Relaxed surfaces of Zn3SeS2 (P3m1)

Miller indices refer to the conventional cell with roughly a = 3.9 Å, c = 9.5 Å. A slab's termination, or an adsorbate's site, needn't be the most stable one. Unless it was free, the lattice is the bulk crystal's, which may come from another functional.

A (11-20) slab (12 S, 6 Se and 18 Zn atoms), relaxed in r2SCAN+rVV10:
36
Lattice="6.6859 0 0 0 9.4591 0 0 0 23.5903" pbc="T T F"
Se 6.643 2.455 6.624
S 2.231 5.681 6.906
S 4.472 8.728 6.923
Zn 1.96 3.485 7.326
Zn 6.449 0.231 7.458
Zn 4.222 6.566 7.49
Zn 5.67 3.257 8.696
Zn 1.177 6.37 8.839
Zn 3.403 9.43 8.839
Se 3.405 2.414 8.88
S 5.656 5.578 8.955
S 1.175 8.705 8.958
Se 0.041 2.419 10.757
S 2.295 5.62 10.804
S 4.509 8.689 10.807
Zn 2.299 3.295 10.867
Zn 4.525 6.348 10.885
Zn 0.05 9.433 10.892
Zn 5.642 3.295 12.723
Zn 1.182 6.348 12.706
Zn 3.393 9.433 12.698
Se 3.384 2.419 12.833
S 5.638 5.62 12.787
S 1.166 8.689 12.783
S 2.313 5.578 14.635
S 4.518 8.705 14.632
Se 0.062 2.414 14.711
Zn 4.52 6.37 14.751
Zn 0.06 9.43 14.751
Zn 2.327 3.257 14.894
Zn 3.106 0.231 16.133
Zn 0.879 6.566 16.1
Zn 5.303 3.485 16.265
S 5.574 5.681 16.684
S 1.129 8.728 16.667
Se 3.3 2.455 16.966

A (01-14) slab (12 S, 6 Se and 18 Zn atoms), relaxed in r2SCAN+rVV10 with the first 12 atoms held:
36
Lattice="3.8601 0 0 0 16.3793 0 0 0 23.7454" pbc="T T F"
Zn 1.93 8.301 10.831
S 0 1.399 10.94
Se 0 6.871 10.922
S 0 12.368 10.87
Zn 1.93 13.704 10.911
Zn 1.93 2.733 10.984
Zn 0 0.054 12.841
Zn 0 11.03 12.762
S 1.93 15.097 12.8
S 1.93 4.128 12.871
Zn 0 5.462 12.914
Se 1.93 9.6 12.853
Se 0 1.114 6.787
S 0 6.922 6.952
S 0 12.36 6.998
Zn 1.93 2.306 7.404
Zn 1.93 7.955 7.512
Zn 1.93 13.397 7.555
Zn 0 5.577 8.824
Se 1.93 4.107 8.947
Zn 0 11.047 8.901
Zn 0 0.057 8.983
S 1.93 9.708 8.971
S 1.93 15.104 9.067
S 0 1.473 14.691
Zn 1.93 2.796 14.81
S 0 6.838 14.799
Se 0 12.404 14.78
Zn 1.93 13.879 14.834
Zn 1.93 8.177 14.891
Zn 0 5.077 16.248
Zn 0 10.525 16.258
Zn 0 16.231 16.269
S 1.93 4.024 16.769
S 1.93 9.473 16.798
Se 1.93 15.084 16.952

A (01-13) slab (10 S, 5 Se and 15 Zn atoms), relaxed in r2SCAN+rVV10 with the first 10 atoms held:
30
Lattice="3.8601 0 0 -1.9301 13.786 0 0 0 24.8093" pbc="T T F"
S 0 7.129 10.73
Zn 1.93 8.446 10.958
S 0 12.476 11.557
Zn 0 0.004 11.787
Se 1.93 4.111 12.306
Zn 0 5.539 12.416
S 1.93 9.561 13.024
Zn 0 10.878 13.252
S 0 1.122 13.851
Zn 1.93 2.436 14.081
S 0 7.681 6.938
Se 0 12.832 7.427
Zn 1.93 8.574 7.624
Zn 0 0.129 8.22
S 1.93 4.721 8.361
Zn 0 5.958 8.518
S 1.93 10.107 9.356
Zn 0 11.409 9.387
Se 0 1.681 10.022
Zn 1.93 3.175 9.95
Se 0 6.666 14.627
Zn 1.93 8.149 14.875
S 0 12.015 15.307
Zn 1.93 13.299 15.541
Zn 0 4.685 15.827
S 1.93 3.533 16.252
Zn 0 10.207 16.655
Se 1.93 8.974 17.177
Zn 1.93 1.501 17.337
S 0 0.433 17.704
